Relaxed crystal structures

CuSe2O5 (C2/c), relaxed in PBE:
{"group": "C2/c", "cell": {"a": 12.667, "b": 5.347, "c": 8.116, "beta": 109.67}, "sites": [["Cu", "4a", 0, 0, 0], ["Se", "8f", 0.1343, 0.4008, 0.3205], ["O", "4e", 0, 0.5754, 0.25], ["O", "8f", 0.1209, 0.2107, 0.1483], ["O", "8f", 0.121, 0.2171, 0.4832]]}

La2Mn2O3Se2 (I4/mmm), relaxed in PBE:
{"group": "I4/mmm", "cell": {"a": 4.099, "c": 19.337}, "sites": [["La", "4e", 0.5, 0.5, 0.1867], ["Mn", "4c", 0.5, 0, 0], ["Se", "4e", 0, 0, 0.0984], ["O", "4d", 0.5, 0, 0.25], ["O", "2b", 0.5, 0.5, 0]]}

NiSeO3 (Pnma), relaxed in PBE:
{"group": "Pnma", "cell": {"a": 5.964, "b": 7.568, "c": 4.973}, "sites": [["Ni", "4b", 0, 0, 0.5], ["Se", "4c", 0.0216, 0.25, 0.9795], ["O", "4c", 0.0725, 0.25, 0.3277], ["O", "8d", 0.1849, 0.0729, 0.8587]]}

KFeO(SeO3) (P1), relaxed in PBE:
{"group": "P1", "cell": {"a": 3.436, "b": 5.293, "c": 6.593, "alpha": 69.12, "beta": 88.75, "gamma": 89.11}, "sites": [["K", "1a", 0, 0, 0], ["Fe", "1a", 0.525, 0.6772, 0.6534], ["Se", "1a", 0.2944, 0.2996, 0.3972], ["O", "1a", 0.023, 0.577, 0.7517], ["O", "1a", 0.5099, 0.2366, 0.1909], ["O", "1a", 0.521, 0.0562, 0.6306], ["O", "1a", 0.5312, 0.6009, 0.3846]]}

CsFeO(SeO3) (P21), relaxed in PBE:
{"group": "P2_1", "cell": {"a": 10.823, "b": 5.91, "c": 5.282, "beta": 104.37}, "sites": [["Fe", "2a", 0.0811, 0, 0.0694], ["O", "2a", 1.0376, 0.2932, 0.0684], ["O", "2a", 0.1568, 0.8817, 0.4196], ["O", "2a", 0.2344, -0.0093, 0.9378], ["Se", "2a", 0.2831, 0.0075, 0.6456], ["O", "2a", 0.3982, 0.8105, 0.691], ["Cs", "2a", 0.3234, 0.5134, 0.1697]]}

CsFeO(SeO3) (C2), relaxed in PBE:
{"group": "C2", "cell": {"a": 10.539, "b": 5.853, "c": 9.917, "beta": 100.29}, "sites": [["Fe", "4c", 0.8439, 0, 0.0421], ["O", "2a", 0, 0.0804, 0], ["O", "4c", 0.778, 0.7245, -0.0212], ["O", "4c", 0.9073, -0.0398, 0.2449], ["Se", "4c", 0.8528, -0.02, 0.3987], ["O", "2b", 0, 0.118, 0.5], ["O", "4c", 0.8478, -0.2862, 0.453], ["Cs", "4c", 0.0143, 0.4831, 0.2268]]}

Cs3Fe3O4(SeO3)2 (C2), relaxed in PBE:
{"group": "C2", "cell": {"a": 16.545, "b": 6.02, "c": 10.671, "beta": 126.82}, "sites": [["Fe", "2a", 0, 0, 0], ["Fe", "4c", 0.8194, 0.9244, 0.0379], ["O", "4c", 0.889, 0.8688, 0.959], ["O", "4c", 0.7381, 0.1696, 0.9563], ["O", "4c", 0.0411, 0.186, 0.1801], ["O", "4c", 0.9237, 1.0089, 0.2623], ["Se", "4c", 1.0451, 0.1081, 0.3416], ["O", "4c", 0.1186, -0.1187, 0.4165], ["Cs", "4c", 0.7034, 0.9753, 0.2314], ["Cs", "2b", 0, 0.6108, 0.5]]}

Cs3Fe3O4(SeO4)2 (C2), relaxed in PBE:
{"group": "C2", "cell": {"a": 16.116, "b": 6.077, "c": 11.349, "beta": 125.98}, "sites": [["Fe", "2a", 0, 0, 0], ["Fe", "4c", 0.8157, 0.9344, 0.0345], ["O", "4c", 0.8911, 0.8599, 0.969], ["O", "4c", 0.7461, 0.1907, 0.9601], ["O", "4c", 0.0504, 0.1788, 0.1772], ["O", "4c", 0.9246, 0.0202, 0.2499], ["Se", "4c", 0.0478, 0.0784, 0.3155], ["O", "4c", 0.1169, 0.8512, 0.3829], ["O", "4c", 0.0943, 0.2724, 0.4401], ["Cs", "4c", 0.7119, 1.0406, 0.2763], ["Cs", "2b", 0, 0.6215, 0.5]]}
